Relaxed structures from a DFT study of benzaldehyde adsorbed on Si(100)-(2×1), with one H on each dimer atom

They can include metastable forms and reference structures, such as a clean host or a free molecule. Learned potentials proposed many of the starting structures, and made any amorphous part.

A slab (C7H30OSi56), relaxed in r2SCAN+rVV10 with the first 32 atoms held:
94
Lattice="10.8715 0 0 0 10.8715 0 0 0 31" pbc="T T F"
H 0.806 0.806 5.006
H 6.239 0.804 5
H 1.912 1.912 5.006
H 7.35 1.914 5
H 3.524 3.524 5.006
H 8.957 3.522 5
H 4.63 4.63 5.006
H 10.068 4.632 5
H 0.804 6.239 5
H 6.242 6.242 5.006
H 7.348 7.348 5.006
H 1.914 7.35 5
H 3.522 8.957 5
H 8.959 8.959 5.006
H 4.632 10.068 5
H 10.066 10.066 5.006
Si 0 0 5.928
Si 5.436 0 5.928
Si 2.718 2.718 5.928
Si 8.154 2.718 5.928
Si 0 5.436 5.928
Si 5.436 5.436 5.928
Si 2.718 8.154 5.928
Si 8.154 8.154 5.928
Si 4.077 1.359 7.287
Si 9.513 1.359 7.287
Si 1.359 4.077 7.287
Si 6.795 4.077 7.287
Si 4.077 6.795 7.287
Si 9.513 6.795 7.287
Si 1.359 9.513 7.287
Si 6.795 9.513 7.287
Si 8.132 0.025 8.642
Si 5.46 2.696 8.642
Si 10.848 2.742 8.646
Si 8.178 5.413 8.646
Si 2.693 5.458 8.643
Si 0.023 8.129 8.643
Si 5.414 8.176 8.644
Si 2.74 10.85 8.644
Si 1.361 1.361 9.921
Si 4.077 4.077 9.915
Si 6.797 6.797 9.921
Si 9.512 9.513 9.915
Si 6.803 1.368 10.081
Si 9.517 4.081 10.089
Si 1.348 6.784 10.083
Si 4.076 9.512 10.081
Si 2.717 2.725 11.236
Si 5.434 5.436 11.232
Si 8.161 8.153 11.236
Si 0 10.87 11.232
Si 5.443 0.007 11.469
Si 8.161 2.725 11.493
Si 10.868 5.432 11.505
Si 2.708 8.144 11.469
Si 9.599 1.284 12.733
Si 4.013 1.435 12.71
Si 1.435 3.996 12.744
Si 6.72 4.163 12.732
Si 4.139 6.717 12.713
Si 9.431 6.871 12.744
Si 6.871 9.449 12.71
Si 1.281 9.574 12.713
Si 2.238 0.478 13.916
Si 0.546 2.175 13.941
Si 4.93 3.225 13.94
Si 3.227 4.928 13.948
Si 7.611 5.982 13.941
Si 5.914 7.674 13.916
Si 10.364 8.662 13.948
Si 8.661 10.366 13.94
O 10.604 5.168 15.117
H 2.616 0.101 15.313
H 5.308 2.843 15.336
H 2.87 5.306 15.349
H 5.537 8.052 15.313
H 10.742 8.306 15.349
H 8.279 10.743 15.336
H 0.224 2.463 15.366
H 7.899 5.66 15.366
H 8.786 3.351 15.535
C 10.611 5.175 16.332
C 8.857 3.421 16.614
H 0.42 5.855 16.885
H 7.368 1.932 17
C 9.763 4.327 17.177
C 8.07 2.634 17.434
C 9.87 4.433 18.565
C 8.181 2.745 18.82
H 10.576 5.139 18.99
C 9.079 3.642 19.386
H 7.562 2.125 19.458
H 9.16 3.722 20.463

A slab (C7H30OSi56), relaxed in r2SCAN+rVV10 with the first 32 atoms held:
94
Lattice="10.8715 0 0 0 10.8715 0 0 0 31" pbc="T T F"
H 0.806 0.806 5.006
H 6.239 0.804 5
H 1.912 1.912 5.006
H 7.35 1.914 5
H 3.524 3.524 5.006
H 8.957 3.522 5
H 4.63 4.63 5.006
H 10.068 4.632 5
H 0.804 6.239 5
H 6.242 6.242 5.006
H 7.348 7.348 5.006
H 1.914 7.35 5
H 3.522 8.957 5
H 8.959 8.959 5.006
H 4.632 10.068 5
H 10.066 10.066 5.006
Si 0 0 5.928
Si 5.436 0 5.928
Si 2.718 2.718 5.928
Si 8.154 2.718 5.928
Si 0 5.436 5.928
Si 5.436 5.436 5.928
Si 2.718 8.154 5.928
Si 8.154 8.154 5.928
Si 4.077 1.359 7.287
Si 9.513 1.359 7.287
Si 1.359 4.077 7.287
Si 6.795 4.077 7.287
Si 4.077 6.795 7.287
Si 9.513 6.795 7.287
Si 1.359 9.513 7.287
Si 6.795 9.513 7.287
Si 8.132 0.022 8.644
Si 5.458 2.696 8.644
Si 10.85 2.742 8.642
Si 8.178 5.414 8.642
Si 2.695 5.459 8.646
Si 0.024 8.13 8.646
Si 5.412 8.176 8.643
Si 2.74 10.847 8.643
Si 1.359 1.359 9.916
Si 4.079 4.079 9.921
Si 6.795 6.794 9.916
Si 9.515 9.514 9.921
Si 6.794 1.358 10.082
Si 9.521 4.084 10.082
Si 1.363 6.799 10.089
Si 4.066 9.502 10.083
Si 2.718 2.716 11.232
Si 5.435 5.442 11.237
Si 8.153 8.153 11.232
Si 0.007 10.87 11.237
Si 8.161 2.724 11.47
Si 0.007 5.442 11.492
Si 2.715 8.15 11.505
Si 5.427 10.862 11.47
Si 9.589 1.294 12.712
Si 3.999 1.421 12.714
Si 1.445 4.002 12.732
Si 6.731 4.153 12.711
Si 4.153 6.713 12.745
Si 9.438 6.88 12.732
Si 6.858 9.434 12.714
Si 1.278 9.588 12.745
Si 2.209 0.509 13.948
Si 0.507 2.213 13.94
Si 4.954 3.197 13.918
Si 3.261 4.894 13.942
Si 7.65 5.942 13.94
Si 5.946 7.644 13.948
Si 10.331 8.696 13.943
Si 8.634 10.389 13.919
O 2.453 7.887 15.103
H 2.588 0.152 15.349
H 0.125 2.592 15.337
H 5.333 2.819 15.314
H 8.029 5.56 15.336
H 5.59 8.023 15.349
H 8.256 10.767 15.315
H 2.935 5.184 15.366
H 10.622 8.369 15.366
H 0.65 6.087 15.656
C 2.507 7.934 16.316
C 0.763 6.196 16.728
H 3.211 8.63 16.818
H 10.16 4.727 17.228
C 1.693 7.119 17.221
C 0.008 5.442 17.608
C 1.855 7.275 18.599
C 0.175 5.603 18.982
H 2.579 7.993 18.969
C 1.097 6.518 19.48
H 10.454 5.011 19.669
H 1.221 6.64 20.549

A slab (C7H30OSi56), relaxed in r2SCAN+rVV10 with the first 32 atoms held:
94
Lattice="10.8715 0 0 0 10.8715 0 0 0 31" pbc="T T F"
H 0.806 0.806 5.006
H 6.239 0.804 5
H 1.912 1.912 5.006
H 7.35 1.914 5
H 3.524 3.524 5.006
H 8.957 3.522 5
H 4.63 4.63 5.006
H 10.068 4.632 5
H 0.804 6.239 5
H 6.242 6.242 5.006
H 7.348 7.348 5.006
H 1.914 7.35 5
H 3.522 8.957 5
H 8.959 8.959 5.006
H 4.632 10.068 5
H 10.066 10.066 5.006
Si 0 0 5.928
Si 5.436 0 5.928
Si 2.718 2.718 5.928
Si 8.154 2.718 5.928
Si 0 5.436 5.928
Si 5.436 5.436 5.928
Si 2.718 8.154 5.928
Si 8.154 8.154 5.928
Si 4.077 1.359 7.287
Si 9.513 1.359 7.287
Si 1.359 4.077 7.287
Si 6.795 4.077 7.287
Si 4.077 6.795 7.287
Si 9.513 6.795 7.287
Si 1.359 9.513 7.287
Si 6.795 9.513 7.287
Si 8.132 0.025 8.642
Si 5.46 2.696 8.642
Si 10.848 2.742 8.646
Si 8.178 5.413 8.646
Si 2.693 5.458 8.643
Si 0.022 8.129 8.643
Si 5.414 8.176 8.643
Si 2.74 10.849 8.644
Si 1.361 1.361 9.921
Si 4.077 4.076 9.916
Si 6.797 6.797 9.92
Si 9.512 9.513 9.916
Si 6.803 1.367 10.081
Si 9.517 4.081 10.089
Si 1.348 6.784 10.083
Si 4.076 9.512 10.081
Si 2.717 2.725 11.236
Si 5.434 5.436 11.232
Si 8.161 8.153 11.236
Si 0 10.87 11.232
Si 5.442 0.007 11.47
Si 8.16 2.725 11.493
Si 10.868 5.432 11.505
Si 2.709 8.144 11.47
Si 9.598 1.284 12.732
Si 4.013 1.435 12.711
Si 1.435 3.996 12.745
Si 6.72 4.162 12.732
Si 4.139 6.717 12.714
Si 9.431 6.871 12.744
Si 6.871 9.448 12.711
Si 1.281 9.575 12.714
Si 2.236 0.479 13.918
Si 0.544 2.176 13.942
Si 4.931 3.225 13.94
Si 3.227 4.927 13.948
Si 7.612 5.98 13.942
Si 5.915 7.672 13.918
Si 10.363 8.663 13.947
Si 8.66 10.367 13.94
O 10.603 5.165 15.096
H 2.615 0.102 15.314
H 5.31 2.843 15.336
H 2.871 5.306 15.349
H 5.537 8.05 15.314
H 10.741 8.306 15.349
H 8.278 10.746 15.336
H 0.218 2.465 15.366
H 7.901 5.654 15.366
H 8.798 3.361 15.626
C 10.645 5.21 16.31
C 8.899 3.468 16.7
H 0.47 5.906 16.821
H 7.421 1.996 17.18
C 9.822 4.392 17.205
C 8.136 2.711 17.569
C 9.967 4.546 18.585
C 8.287 2.87 18.946
H 10.686 5.265 18.964
C 9.201 3.786 19.456
H 7.686 2.275 19.624
H 9.313 3.904 20.526

A slab (C7H30OSi56), relaxed in r2SCAN+rVV10 with the first 32 atoms held:
94
Lattice="10.8715 0 0 0 10.8715 0 0 0 31" pbc="T T F"
H 0.806 0.806 5.006
H 6.239 0.804 5
H 1.912 1.912 5.006
H 7.35 1.914 5
H 3.524 3.524 5.006
H 8.957 3.522 5
H 4.63 4.63 5.006
H 10.068 4.632 5
H 0.804 6.239 5
H 6.242 6.242 5.006
H 7.348 7.348 5.006
H 1.914 7.35 5
H 3.522 8.957 5
H 8.959 8.959 5.006
H 4.632 10.068 5
H 10.066 10.066 5.006
Si 0 0 5.928
Si 5.436 0 5.928
Si 2.718 2.718 5.928
Si 8.154 2.718 5.928
Si 0 5.436 5.928
Si 5.436 5.436 5.928
Si 2.718 8.154 5.928
Si 8.154 8.154 5.928
Si 4.077 1.359 7.287
Si 9.513 1.359 7.287
Si 1.359 4.077 7.287
Si 6.795 4.077 7.287
Si 4.077 6.795 7.287
Si 9.513 6.795 7.287
Si 1.359 9.513 7.287
Si 6.795 9.513 7.287
Si 8.131 0.024 8.644
Si 5.459 2.695 8.645
Si 10.848 2.741 8.643
Si 8.177 5.413 8.644
Si 2.695 5.46 8.643
Si 0.024 8.131 8.645
Si 5.411 8.178 8.642
Si 2.741 10.849 8.644
Si 1.359 1.361 9.917
Si 4.077 4.079 9.918
Si 6.792 6.795 9.915
Si 9.513 9.514 9.918
Si 6.795 1.359 10.086
Si 9.512 4.075 10.084
Si 1.361 6.795 10.085
Si 4.078 9.513 10.085
Si 0.002 0.001 11.233
Si 2.718 2.72 11.232
Si 5.436 5.437 11.236
Si 8.148 8.155 11.228
Si 5.437 0 11.487
Si 8.155 2.717 11.488
Si 0 5.434 11.482
Si 2.72 8.154 11.486
Si 9.59 1.28 12.728
Si 4 1.437 12.723
Si 1.434 3.999 12.726
Si 6.719 4.155 12.728
Si 4.157 6.722 12.731
Si 9.434 6.872 12.712
Si 6.871 9.434 12.729
Si 1.286 9.591 12.723
Si 2.218 0.504 13.946
Si 0.512 2.205 13.945
Si 4.929 3.224 13.945
Si 3.226 4.928 13.941
Si 7.651 5.947 13.942
Si 10.366 8.656 13.928
Si 8.665 10.358 13.945
Si 5.946 7.648 13.956
H 2.615 0.13 15.334
H 0.134 2.584 15.341
H 5.303 2.848 15.341
H 2.846 5.304 15.339
H 8.037 5.568 15.335
H 10.747 8.247 15.305
H 8.289 10.733 15.342
H 5.573 8.026 15.351
O 3.752 9.314 17.094
H 3.377 7.33 17.164
C 3.003 8.375 17.246
C 1.565 8.486 17.534
H 1.554 10.626 17.479
H 1.3 6.359 17.638
C 0.947 9.738 17.611
C 0.81 7.325 17.708
C 10.457 9.82 17.846
H 9.97 10.787 17.893
C 10.318 7.41 17.953
C 9.706 8.657 18.015
H 9.73 6.51 18.082
H 8.639 8.727 18.19

A slab (C7H30OSi56), relaxed in r2SCAN+rVV10 with the first 32 atoms held:
94
Lattice="10.8715 0 0 0 10.8715 0 0 0 31" pbc="T T F"
H 0.806 0.806 5.006
H 6.239 0.804 5
H 1.912 1.912 5.006
H 7.35 1.914 5
H 3.524 3.524 5.006
H 8.957 3.522 5
H 4.63 4.63 5.006
H 10.068 4.632 5
H 0.804 6.239 5
H 6.242 6.242 5.006
H 7.348 7.348 5.006
H 1.914 7.35 5
H 3.522 8.957 5
H 8.959 8.959 5.006
H 4.632 10.068 5
H 10.066 10.066 5.006
Si 0 0 5.928
Si 5.436 0 5.928
Si 2.718 2.718 5.928
Si 8.154 2.718 5.928
Si 0 5.436 5.928
Si 5.436 5.436 5.928
Si 2.718 8.154 5.928
Si 8.154 8.154 5.928
Si 4.077 1.359 7.287
Si 9.513 1.359 7.287
Si 1.359 4.077 7.287
Si 6.795 4.077 7.287
Si 4.077 6.795 7.287
Si 9.513 6.795 7.287
Si 1.359 9.513 7.287
Si 6.795 9.513 7.287
Si 8.132 0.021 8.643
Si 5.459 2.694 8.644
Si 10.851 2.742 8.643
Si 8.178 5.413 8.644
Si 2.694 5.459 8.644
Si 0.025 8.128 8.644
Si 5.414 8.176 8.642
Si 2.74 10.852 8.645
Si 1.363 1.366 9.922
Si 4.074 4.075 9.918
Si 6.795 6.795 9.919
Si 9.514 9.509 9.918
Si 6.796 1.356 10.081
Si 9.52 4.081 10.082
Si 1.357 6.792 10.088
Si 4.075 9.509 10.079
Si 0.003 -0.001 11.228
Si 2.721 2.724 11.248
Si 5.434 5.433 11.23
Si 8.159 8.148 11.238
Si 8.163 2.717 11.472
Si 0.004 5.433 11.497
Si 2.717 8.154 11.483
Si 5.437 10.861 11.477
Si 9.593 1.284 12.714
Si 4.007 1.42 12.72
Si 6.73 4.148 12.706
Si 4.156 6.726 12.724
Si 9.438 6.866 12.741
Si 6.871 9.432 12.722
Si 1.283 9.591 12.724
Si 1.441 4.008 12.753
Si 2.212 0.507 13.944
Si 0.503 2.205 13.946
Si 4.957 3.201 13.917
Si 7.64 5.932 13.943
Si 5.947 7.644 13.946
Si 10.357 8.676 13.941
Si 8.654 10.375 13.934
Si 3.267 4.928 13.95
H 2.589 0.129 15.339
H 0.106 2.56 15.34
H 5.339 2.839 15.317
H 7.995 5.532 15.335
H 5.57 8.023 15.339
H 10.729 8.342 15.347
H 8.281 10.753 15.33
O 2.981 5.39 15.516
H 0.911 6.468 16.089
H 2.801 3.416 16.161
C 2.679 4.445 16.532
C 0.509 5.716 16.755
H 9.507 6.719 17.034
C 1.288 4.611 17.078
H 3.414 4.578 17.334
C 10.104 5.851 17.288
C 0.775 3.641 17.938
C 9.594 4.881 18.142
H 1.376 2.771 18.185
C 10.371 3.774 18.466
H 8.596 4.985 18.551
H 9.979 3.009 19.126

A slab (C7H30OSi56), relaxed in r2SCAN+rVV10 with the first 32 atoms held:
94
Lattice="10.8715 0 0 0 10.8715 0 0 0 31" pbc="T T F"
H 0.806 0.806 5.006
H 6.239 0.804 5
H 1.912 1.912 5.006
H 7.35 1.914 5
H 3.524 3.524 5.006
H 8.957 3.522 5
H 4.63 4.63 5.006
H 10.068 4.632 5
H 0.804 6.239 5
H 6.242 6.242 5.006
H 7.348 7.348 5.006
H 1.914 7.35 5
H 3.522 8.957 5
H 8.959 8.959 5.006
H 4.632 10.068 5
H 10.066 10.066 5.006
Si 0 0 5.928
Si 5.436 0 5.928
Si 2.718 2.718 5.928
Si 8.154 2.718 5.928
Si 0 5.436 5.928
Si 5.436 5.436 5.928
Si 2.718 8.154 5.928
Si 8.154 8.154 5.928
Si 4.077 1.359 7.287
Si 9.513 1.359 7.287
Si 1.359 4.077 7.287
Si 6.795 4.077 7.287
Si 4.077 6.795 7.287
Si 9.513 6.795 7.287
Si 1.359 9.513 7.287
Si 6.795 9.513 7.287
Si 8.131 0.023 8.643
Si 5.457 2.695 8.643
Si 10.851 2.743 8.644
Si 8.179 5.414 8.643
Si 2.692 5.46 8.645
Si 0.023 8.128 8.643
Si 5.413 8.177 8.643
Si 2.739 10.855 8.645
Si 1.363 1.369 9.926
Si 4.072 4.075 9.918
Si 6.796 6.795 9.917
Si 9.514 9.511 9.916
Si 6.794 1.36 10.08
Si 9.521 4.083 10.083
Si 1.354 6.793 10.087
Si 4.072 9.513 10.077
Si 0.002 -0.001 11.228
Si 5.435 5.431 11.225
Si 8.155 8.153 11.237
Si 2.716 2.732 11.256
Si 8.164 2.719 11.471
Si 0.004 5.435 11.502
Si 2.713 8.156 11.478
Si 5.432 10.869 11.475
Si 9.594 1.286 12.712
Si 4.003 1.426 12.725
Si 6.73 4.148 12.706
Si 4.145 6.717 12.709
Si 9.434 6.873 12.74
Si 6.864 9.439 12.718
Si 1.283 9.592 12.726
Si 1.436 4.011 12.771
Si 2.209 0.509 13.949
Si 4.969 3.197 13.931
Si 7.622 5.949 13.932
Si 5.926 7.652 13.928
Si 10.348 8.686 13.941
Si 8.646 10.383 13.931
Si 0.496 2.204 13.958
Si 3.285 4.906 13.962
H 1.353 6.438 15.241
H 2.588 0.123 15.341
H 0.08 2.537 15.348
H 5.345 2.835 15.331
H 7.951 5.569 15.335
H 5.55 8.024 15.325
H 10.711 8.345 15.349
H 8.275 10.761 15.328
O 3.061 5.28 15.556
C 1.907 5.947 16.052
H 10.079 6.02 16.2
H 2.257 6.738 16.726
C 1 4.993 16.78
C 10.493 5.189 16.762
C 9.648 4.321 17.442
H 8.576 4.477 17.409
H 2.596 3.751 17.488
C 1.525 3.915 17.488
C 10.176 3.246 18.146
C 0.681 3.047 18.168
H 1.097 2.207 18.711
H 9.518 2.563 18.669

A slab (C7H30OSi56), relaxed in r2SCAN+rVV10 with the first 32 atoms held:
94
Lattice="10.8715 0 0 0 10.8715 0 0 0 31" pbc="T T F"
H 0.806 0.806 5.006
H 6.239 0.804 5
H 1.912 1.912 5.006
H 7.35 1.914 5
H 3.524 3.524 5.006
H 8.957 3.522 5
H 4.63 4.63 5.006
H 10.068 4.632 5
H 0.804 6.239 5
H 6.242 6.242 5.006
H 7.348 7.348 5.006
H 1.914 7.35 5
H 3.522 8.957 5
H 8.959 8.959 5.006
H 4.632 10.068 5
H 10.066 10.066 5.006
Si 0 0 5.928
Si 5.436 0 5.928
Si 2.718 2.718 5.928
Si 8.154 2.718 5.928
Si 0 5.436 5.928
Si 5.436 5.436 5.928
Si 2.718 8.154 5.928
Si 8.154 8.154 5.928
Si 4.077 1.359 7.287
Si 9.513 1.359 7.287
Si 1.359 4.077 7.287
Si 6.795 4.077 7.287
Si 4.077 6.795 7.287
Si 9.513 6.795 7.287
Si 1.359 9.513 7.287
Si 6.795 9.513 7.287
Si 8.133 0.023 8.643
Si 5.459 2.696 8.644
Si 10.85 2.741 8.643
Si 8.174 5.415 8.644
Si 2.695 5.461 8.645
Si 0.025 8.13 8.644
Si 5.411 8.176 8.643
Si 2.74 10.85 8.644
Si 1.359 1.361 9.921
Si 4.078 4.081 9.918
Si 6.787 6.793 9.921
Si 9.517 9.513 9.918
Si 6.797 1.36 10.082
Si 9.515 4.08 10.079
Si 1.362 6.798 10.088
Si 4.072 9.508 10.082
Si 2.721 2.723 11.233
Si 5.43 5.434 11.246
Si 8.153 8.153 11.226
Si 0.006 10.868 11.239
Si 8.163 2.719 11.477
Si -0.001 5.439 11.483
Si 2.72 8.152 11.497
Si 5.435 10.865 11.472
Si 9.593 1.286 12.722
Si 4.005 1.428 12.709
Si 1.428 4.001 12.727
Si 6.732 4.149 12.721
Si 4.146 6.716 12.75
Si 9.433 6.873 12.721
Si 6.869 9.436 12.713
Si 1.287 9.589 12.743
Si 2.221 0.516 13.945
Si 0.509 2.209 13.947
Si 4.951 3.203 13.921
Si 7.646 5.945 13.943
Si 5.948 7.654 13.945
Si 10.344 8.671 13.939
Si 8.648 10.375 13.932
Si 3.225 4.895 13.952
H 2.621 0.162 15.337
H 0.129 2.586 15.341
H 5.314 2.825 15.322
H 8.025 5.569 15.339
H 5.592 8.05 15.339
H 10.667 8.297 15.346
H 8.27 10.746 15.329
O 2.767 5.198 15.516
H 1.644 7.248 16.047
H 4.74 5.464 16.134
C 3.711 5.54 16.52
C 2.37 7.669 16.73
H 1.304 9.509 16.999
C 3.491 6.922 17.07
H 3.623 4.8 17.323
C 2.184 8.938 17.269
C 4.428 7.459 17.952
C 3.119 9.471 18.146
H 5.311 6.884 18.214
C 4.244 8.726 18.487
H 2.977 10.461 18.562
H 4.982 9.134 19.167
